Relaxed structures: Cs2PdHgBr6

In Cs2PdHgBr6, one Br atom in 24 (next to 1 Pd) was replaced by S or Cl. All runs used one cell of 40 atoms, in which the atoms and the lattice relaxed.

Cs2PdHgBr6 (I4/mmm), relaxed in PBE0:
{"group": "I4/mmm", "cell": {"a": 7.994, "c": 11.419}, "sites": [["Br", "4e", 0, 0, 0.2145], ["Br", "8h", 0.217, 0.217, 0.5], ["Cs", "4d", 0, 0.5, 0.25], ["Hg", "2a", 0, 0, 0], ["Pd", "2b", 0, 0, 0.5]]}

S substituting for Br (next to 1 Pd) in Cs2PdHgBr6 (I4/mmm), 1 in 24, spin-polarized, relaxed in HSE06:
{"group": "Imm2", "cell": {"a": 11.326, "b": 22.96, "c": 11.268}, "sites": [["Br", "2a", 0, 0, 0.7191], ["Br", "2b", 0, 0.5, 0.282], ["Br", "2b", 0, 0.5, 0.7168], ["Br", "4c", 0.2166, 0.5, 0.4999], ["Br", "4c", 0.2173, 0, 0.4846], ["Br", "4d", 0, 0.1067, 0.0086], ["Br", "4d", 0, 0.1435, 0.4958], ["Br", "4d", 0, 0.2453, 0.7829], ["Br", "4d", 0, 0.2546, 0.2173], ["Br", "4d", 0, 0.357, 0.5034], ["Br", "4d", 0, 0.3932, 0.9994], ["Br", "8e", 0.2165, 0.2499, 0.0001], ["Cs", "8e", 0.2476, 0.1226, 0.7501], ["Cs", "8e", 0.2493, 0.3711, 0.7504], ["Hg", "2a", 0, 0, 0.0061], ["Hg", "2b", 0, 0.5, 0.9975], ["Hg", "4d", 0, 0.2502, 0.5002], ["Pd", "2a", 0, 0, 0.4942], ["Pd", "2b", 0, 0.5, 0.4997], ["Pd", "4d", 0, 0.2499, 0.0002], ["S", "2a", 0, 0, 0.2977]]}

S substituting for Br (next to 1 Pd) in Cs2PdHgBr6 (I4/mmm), 1 in 24, spin-polarized, relaxed in PBEsol:
{"group": "Imm2", "cell": {"a": 10.998, "b": 21.804, "c": 10.948}, "sites": [["Br", "2a", 0, 0, 0.7198], ["Br", "2b", 0, 0.5, 0.2772], ["Br", "2b", 0, 0.5, 0.724], ["Br", "4c", 0.223, 0.5, 0.5009], ["Br", "4c", 0.2242, 0, 0.4832], ["Br", "4d", 0, 0.1145, 0.0067], ["Br", "4d", 0, 0.136, 0.4971], ["Br", "4d", 0, 0.2469, 0.7773], ["Br", "4d", 0, 0.2532, 0.224], ["Br", "4d", 0, 0.3653, 0.5018], ["Br", "4d", 0, 0.3852, 0.0005], ["Br", "8e", 0.2227, 0.2501, 0.0004], ["Cs", "8e", 0.2479, 0.1237, 0.7499], ["Cs", "8e", 0.2494, 0.1277, 0.2497], ["Hg", "2a", 0, 0, 0.0128], ["Hg", "2b", 0, 0.5, 0.0003], ["Hg", "4d", 0, 0.2506, 0.501], ["Pd", "2a", 0, 0, 0.4901], ["Pd", "2b", 0, 0.5, 0.5011], ["Pd", "4d", 0, 0.2502, 0.0007], ["S", "2a", 0, 0, 0.2886]]}

S substituting for Br (next to 1 Pd) in Cs2PdHgBr6 (I4/mmm), 1 in 24, spin-polarized, relaxed in r2SCAN:
{"group": "Imm2", "cell": {"a": 11.215, "b": 22.306, "c": 11.11}, "sites": [["Br", "2a", 0, 0, 0.721], ["Br", "2b", 0, 0.5, 0.2762], ["Br", "2b", 0, 0.5, 0.7199], ["Br", "4c", 0.2203, 0.5, 0.4978], ["Br", "4c", 0.2216, 0, 0.4934], ["Br", "4d", 0, 0.1114, 0.0139], ["Br", "4d", 0, 0.1392, 0.4947], ["Br", "4d", 0, 0.2464, 0.7775], ["Br", "4d", 0, 0.2534, 0.221], ["Br", "4d", 0, 0.3621, 0.5008], ["Br", "4d", 0, 0.3884, 0.9983], ["Br", "8e", 0.2203, 0.2497, 0.9994], ["Cs", "8e", 0.2464, 0.3747, 0.7503], ["Cs", "8e", 0.2482, 0.1232, 0.7493], ["Hg", "2a", 0, 0, 0.0196], ["Hg", "2b", 0, 0.5, 0.9974], ["Hg", "4d", 0, 0.2506, 0.4983], ["Pd", "2a", 0, 0, 0.4913], ["Pd", "2b", 0, 0.5, 0.4981], ["Pd", "4d", 0, 0.2498, 0.9994], ["S", "2a", 0, 0, 0.2902]]}

S substituting for Br (next to 1 Pd) in Cs2PdHgBr6 (I4/mmm), 1 in 24, spin-polarized, relaxed in PBE0:
{"group": "Imm2", "cell": {"a": 11.299, "b": 22.934, "c": 11.239}, "sites": [["Br", "2a", 0, 0, 0.7186], ["Br", "2b", 0, 0.5, 0.2818], ["Br", "2b", 0, 0.5, 0.7178], ["Br", "4c", 0.2173, 0.5, 0.5009], ["Br", "4c", 0.2176, 0, 0.4836], ["Br", "4d", 0, 0.1069, 0.008], ["Br", "4d", 0, 0.1433, 0.4958], ["Br", "4d", 0, 0.2452, 0.7824], ["Br", "4d", 0, 0.2546, 0.218], ["Br", "4d", 0, 0.3572, 0.5037], ["Br", "4d", 0, 0.393, 0.9992], ["Br", "8e", 0.217, 0.2499, 0.0002], ["Cs", "8e", 0.2475, 0.1227, 0.7506], ["Cs", "8e", 0.2494, 0.3711, 0.7504], ["Hg", "2a", 0, 0, 0.0059], ["Hg", "2b", 0, 0.5, 0.9971], ["Hg", "4d", 0, 0.2502, 0.5005], ["Pd", "2a", 0, 0, 0.4931], ["Pd", "2b", 0, 0.5, 0.5001], ["Pd", "4d", 0, 0.2499, 0.0003], ["S", "2a", 0, 0, 0.2961]]}

Cl substituting for Br (next to 1 Pd) in Cs2PdHgBr6 (I4/mmm), 1 in 24, relaxed in HSE06:
{"group": "Imm2", "cell": {"a": 11.325, "b": 22.863, "c": 11.277}, "sites": [["Br", "2a", 0, 0, 0.7109], ["Br", "2b", 0, 0.5, 0.2818], ["Br", "2b", 0, 0.5, 0.7164], ["Br", "4c", 0.2166, 0, 0.4937], ["Br", "4c", 0.2166, 0.5, 0.4988], ["Br", "4d", 0, 0.1069, 0.006], ["Br", "4d", 0, 0.1429, 0.499], ["Br", "4d", 0, 0.2481, 0.7829], ["Br", "4d", 0, 0.2515, 0.2174], ["Br", "4d", 0, 0.3572, 0.5013], ["Br", "4d", 0, 0.3928, 0.9993], ["Br", "8e", 0.2165, 0.2498, 0.0001], ["Cl", "2a", 0, 0, 0.2871], ["Cs", "8e", 0.2489, 0.1244, 0.2512], ["Cs", "8e", 0.2496, 0.1248, 0.7497], ["Hg", "2a", 0, 0, 0.0103], ["Hg", "2b", 0, 0.5, 0.9992], ["Hg", "4d", 0, 0.2501, 0.5], ["Pd", "2a", 0, 0, 0.4938], ["Pd", "2b", 0, 0.5, 0.4992], ["Pd", "4d", 0, 0.2499, 0.0001]]}

Cl substituting for Br (next to 1 Pd) in Cs2PdHgBr6 (I4/mmm), 1 in 24, relaxed in PBEsol:
{"group": "Imm2", "cell": {"a": 11.003, "b": 21.728, "c": 10.963}, "sites": [["Br", "2a", 0, 0, 0.2816], ["Br", "2b", 0, 0.5, 0.2773], ["Br", "2b", 0, 0.5, 0.7238], ["Br", "4c", 0.2226, 0, 0.5041], ["Br", "4c", 0.2228, 0.5, 0.501], ["Br", "4d", 0, 0.1146, 0.9961], ["Br", "4d", 0, 0.135, 0.5007], ["Br", "4d", 0, 0.2493, 0.2231], ["Br", "4d", 0, 0.2506, 0.7766], ["Br", "4d", 0, 0.3651, 0.4995], ["Br", "4d", 0, 0.3849, 0.0005], ["Br", "8e", 0.2227, 0.2498, 0], ["Cl", "2a", 0, 0, 0.7172], ["Cs", "8e", 0.2481, 0.1242, 0.7493], ["Cs", "8e", 0.2498, 0.1249, 0.2505], ["Hg", "2a", 0, 0, 0.9923], ["Hg", "2b", 0, 0.5, 0.0005], ["Hg", "4d", 0, 0.2501, 0.5], ["Pd", "2a", 0, 0, 0.5047], ["Pd", "2b", 0, 0.5, 0.5005], ["Pd", "4d", 0, 0.25, 0.9999]]}

Cl substituting for Br (next to 1 Pd) in Cs2PdHgBr6 (I4/mmm), 1 in 24, relaxed in r2SCAN:
{"group": "Imm2", "cell": {"a": 11.188, "b": 22.277, "c": 11.143}, "sites": [["Br", "2a", 0, 0, 0.7164], ["Br", "2b", 0, 0.5, 0.2782], ["Br", "2b", 0, 0.5, 0.7209], ["Br", "4c", 0.2206, 0, 0.4954], ["Br", "4c", 0.2208, 0.5, 0.4992], ["Br", "4d", 0, 0.1113, 0.0047], ["Br", "4d", 0, 0.1383, 0.4989], ["Br", "4d", 0, 0.249, 0.7787], ["Br", "4d", 0, 0.2509, 0.2214], ["Br", "4d", 0, 0.3617, 0.5006], ["Br", "4d", 0, 0.3883, 0.9993], ["Br", "8e", 0.2207, 0.2498, 0], ["Cl", "2a", 0, 0, 0.2841], ["Cs", "8e", 0.2483, 0.1242, 0.2507], ["Cs", "8e", 0.2497, 0.1248, 0.7496], ["Hg", "2a", 0, 0, 0.0088], ["Hg", "2b", 0, 0.5, 0.9991], ["Hg", "4d", 0, 0.25, 0.4998], ["Pd", "2a", 0, 0, 0.4951], ["Pd", "2b", 0, 0.5, 0.4996], ["Pd", "4d", 0, 0.25, 0]]}

Cl substituting for Br (next to 1 Pd) in Cs2PdHgBr6 (I4/mmm), 1 in 24, relaxed in PBE0:
{"group": "Imm2", "cell": {"a": 11.302, "b": 22.843, "c": 11.253}, "sites": [["Br", "2a", 0, 0, 0.7115], ["Br", "2b", 0, 0.5, 0.2812], ["Br", "2b", 0, 0.5, 0.7168], ["Br", "4c", 0.217, 0, 0.4938], ["Br", "4c", 0.2171, 0.5, 0.4986], ["Br", "4d", 0, 0.107, 0.0059], ["Br", "4d", 0, 0.1427, 0.499], ["Br", "4d", 0, 0.248, 0.7824], ["Br", "4d", 0, 0.2515, 0.2179], ["Br", "4d", 0, 0.3574, 0.5015], ["Br", "4d", 0, 0.3927, 0.9994], ["Br", "8e", 0.217, 0.2498, 0.0001], ["Cl", "2a", 0, 0, 0.2866], ["Cs", "8e", 0.2489, 0.1244, 0.2511], ["Cs", "8e", 0.2496, 0.1247, 0.7496], ["Hg", "2a", 0, 0, 0.0104], ["Hg", "2b", 0, 0.5, 0.9994], ["Hg", "4d", 0, 0.2501, 0.5002], ["Pd", "2a", 0, 0, 0.4938], ["Pd", "2b", 0, 0.5, 0.4991], ["Pd", "4d", 0, 0.2498, 0.0002]]}
